Relaxed structures: P6/mmm ZrB2(11-20) on Fm-3m Cu(111)

3 cells of ZrB2(11-20) on 11 of Cu(111), with [1-101] along [2-31]; the film is strained by +3.6% and +0.4% in the plane and −0.8% along its normal. The learned potential PET-MAD placed the film on the substrate, for up to three pairs of terminations. DFT then relaxed up to 6 Å on each side of the interface, with the rest of the substrate held and the rest of the film rigid, and the same atoms of each slab alone.

The interface (48 B, 66 Cu and 24 Zr atoms), relaxed in r2SCAN+rVV10:
138
Lattice="-1.262 6.5574 0 -8.8338 -2.1858 0 0 0 38.4" pbc="T T F"
Cu -7.571 -1.462 7.58
Cu -8.833 0.724 7.58
Cu -6.309 0.724 7.58
Cu -3.785 0.724 7.58
Cu -1.261 0.724 7.58
Cu -7.571 2.909 7.58
Cu -5.047 2.909 7.58
Cu -2.523 2.909 7.58
Cu -6.309 5.095 7.58
Cu -3.785 5.095 7.58
Cu -1.261 5.095 7.58
Cu -8.834 -0.734 9.608
Cu -6.31 -0.734 9.608
Cu -3.786 -0.734 9.608
Cu -7.572 1.452 9.608
Cu -5.048 1.452 9.608
Cu -2.524 1.452 9.608
Cu -8.834 3.638 9.608
Cu -6.31 3.638 9.608
Cu -3.786 3.638 9.608
Cu -1.262 3.638 9.608
Cu -2.524 5.824 9.608
Cu -8.829 -2.184 11.64
Cu -7.567 0.002 11.64
Cu -5.043 0.002 11.64
Cu -2.519 0.002 11.64
Cu -8.829 2.188 11.64
Cu -6.305 2.188 11.64
Cu -3.781 2.188 11.64
Cu -1.257 2.188 11.64
Cu -7.567 4.374 11.64
Cu -5.043 4.374 11.64
Cu -2.519 4.374 11.64
Cu -7.528 -1.46 13.642
Cu -8.837 0.743 13.689
Cu -3.822 0.723 13.677
Cu -1.259 0.708 13.681
Cu -6.317 0.757 13.742
Cu -7.571 2.902 13.681
Cu -5.019 2.904 13.713
Cu -2.544 2.933 13.675
Cu -6.305 5.111 13.681
Cu -1.307 5.106 13.663
Cu -3.789 5.09 13.766
Cu -8.703 -0.78 15.612
Cu -2.561 1.47 15.592
Cu -8.939 3.578 15.613
Cu -3.782 -0.66 15.75
Cu -6.266 3.663 15.655
Cu -1.303 3.672 15.691
Cu -6.251 -0.648 15.757
Cu -7.612 1.505 15.864
Cu -5.059 1.474 15.905
Cu -3.844 3.646 16.006
Cu -2.602 5.846 15.957
Cu -1.146 1.997 17.389
Cu -7.708 4.259 17.409
Cu -3.448 1.521 17.841
Cu -7.584 -0.063 17.859
Cu -6.25 2.439 17.86
Cu -2.358 3.977 17.911
Cu -10.012 4.234 17.89
Cu -5.415 4.837 17.867
Cu -8.736 2.097 18.688
Cu -3.429 5.983 18.724
Cu -5.364 0.412 18.782
Zr -4.345 3.193 19.833
B -4.052 -0.924 19.903
B -7.402 0.536 19.912
B -3.405 0.751 19.903
Zr -0.989 1.754 19.899
B -6.744 2.172 19.92
B -1.945 4.201 19.945
Zr -7.712 4.627 19.907
B -1.298 5.833 19.921
B -8.483 -2.021 21.431
B -7.788 -0.344 21.431
B -3.028 1.629 21.421
B -6.364 3.067 21.422
B -2.33 3.308 21.43
B -5.671 4.749 21.424
Zr -5.399 0.63 21.466
Zr -8.762 2.095 21.451
Zr -3.304 5.748 21.453
B -4.064 -0.946 23.023
B -7.431 0.513 23.023
B -3.373 0.766 23.022
Zr -0.987 1.734 23.021
B -6.731 2.217 23.021
Zr -4.349 3.189 23.019
B -1.967 4.161 23.022
Zr -7.713 4.642 23.021
B -1.27 5.864 23.021
B -8.485 -2.033 24.591
B -7.786 -0.333 24.592
Zr -5.401 0.638 24.601
B -3.017 1.611 24.591
Zr -8.766 2.096 24.599
B -6.38 3.066 24.591
B -2.319 3.312 24.591
B -5.681 4.767 24.591
Zr -3.298 5.74 24.599
B -4.07 -0.942 26.159
B -7.435 0.515 26.159
B -3.367 0.762 26.16
Zr -0.985 1.732 26.16
B -6.733 2.22 26.16
Zr -4.35 3.189 26.16
B -1.967 4.158 26.159
Zr -7.715 4.646 26.16
B -1.264 5.863 26.16
B -8.484 -2.034 27.718
B -7.785 -0.331 27.718
Zr -5.401 0.639 27.734
B -3.015 1.609 27.718
Zr -8.767 2.096 27.734
B -6.381 3.066 27.718
B -2.316 3.312 27.718
B -5.681 4.77 27.718
Zr -3.298 5.739 27.734
B -4.067 -0.931 29.309
B -7.432 0.526 29.309
B -3.368 0.748 29.308
Zr -0.982 1.731 29.309
B -6.733 2.205 29.308
Zr -4.347 3.188 29.309
B -1.964 4.169 29.309
Zr -7.713 4.645 29.309
B -1.265 5.848 29.308
B -8.465 -1.968 30.75
B -2.996 1.675 30.75
B -6.361 3.132 30.75
B -7.803 -0.402 30.753
B -2.334 3.241 30.753
B -5.699 4.699 30.753
Zr -5.404 0.64 30.877
Zr -8.769 2.097 30.877
Zr -3.301 5.74 30.877

The strained slab of P6/mmm ZrB2(11-20) alone (48 B and 24 Zr atoms), relaxed in r2SCAN+rVV10:
72
Lattice="-1.262 6.5574 0 -8.8338 -2.1858 0 0 0 24" pbc="T T F"
Zr -0.989 1.738 6.47
Zr -4.354 3.196 6.471
Zr -7.721 4.653 6.47
B -4.052 -0.86 6.607
B -7.418 0.597 6.606
B -3.399 0.693 6.607
B -6.764 2.15 6.607
B -1.949 4.24 6.606
B -1.296 5.794 6.607
B -8.484 -2.01 8.043
B -7.8 -0.343 8.043
Zr -5.408 0.645 8.042
B -3.015 1.634 8.043
Zr -8.773 2.103 8.042
B -6.38 3.091 8.043
B -2.331 3.3 8.043
B -5.697 4.757 8.043
Zr -3.304 5.746 8.042
B -4.073 -0.937 9.643
B -7.439 0.52 9.643
B -3.377 0.77 9.643
Zr -0.991 1.738 9.643
B -6.742 2.228 9.643
Zr -4.356 3.196 9.643
B -1.97 4.163 9.643
Zr -7.721 4.653 9.643
B -1.274 5.871 9.643
B -8.492 -2.026 11.212
B -7.792 -0.326 11.212
Zr -5.408 0.645 11.228
B -3.024 1.617 11.212
Zr -8.773 2.103 11.228
B -6.389 3.074 11.212
B -2.323 3.317 11.212
B -5.688 4.774 11.212
Zr -3.304 5.746 11.228
B -4.076 -0.935 12.782
B -7.442 0.522 12.782
B -3.374 0.769 12.783
Zr -0.991 1.738 12.783
B -6.739 2.226 12.783
Zr -4.356 3.196 12.783
B -1.973 4.165 12.782
Zr -7.722 4.653 12.783
B -1.271 5.869 12.783
B -8.49 -2.027 14.342
B -7.791 -0.324 14.341
B -3.022 1.616 14.342
B -6.387 3.073 14.342
B -2.323 3.319 14.341
B -5.688 4.776 14.341
Zr -5.408 0.645 14.357
Zr -8.773 2.103 14.357
Zr -3.305 5.746 14.357
B -4.073 -0.925 15.932
B -7.439 0.532 15.932
B -3.375 0.755 15.931
Zr -0.989 1.737 15.933
B -6.74 2.212 15.931
Zr -4.354 3.195 15.933
B -1.97 4.175 15.932
Zr -7.719 4.652 15.933
B -1.272 5.855 15.931
B -8.471 -1.961 17.373
B -7.809 -0.395 17.376
B -3.003 1.682 17.373
B -6.368 3.139 17.373
B -2.341 3.248 17.376
B -5.706 4.705 17.376
Zr -5.41 0.647 17.5
Zr -8.776 2.104 17.5
Zr -3.307 5.747 17.5
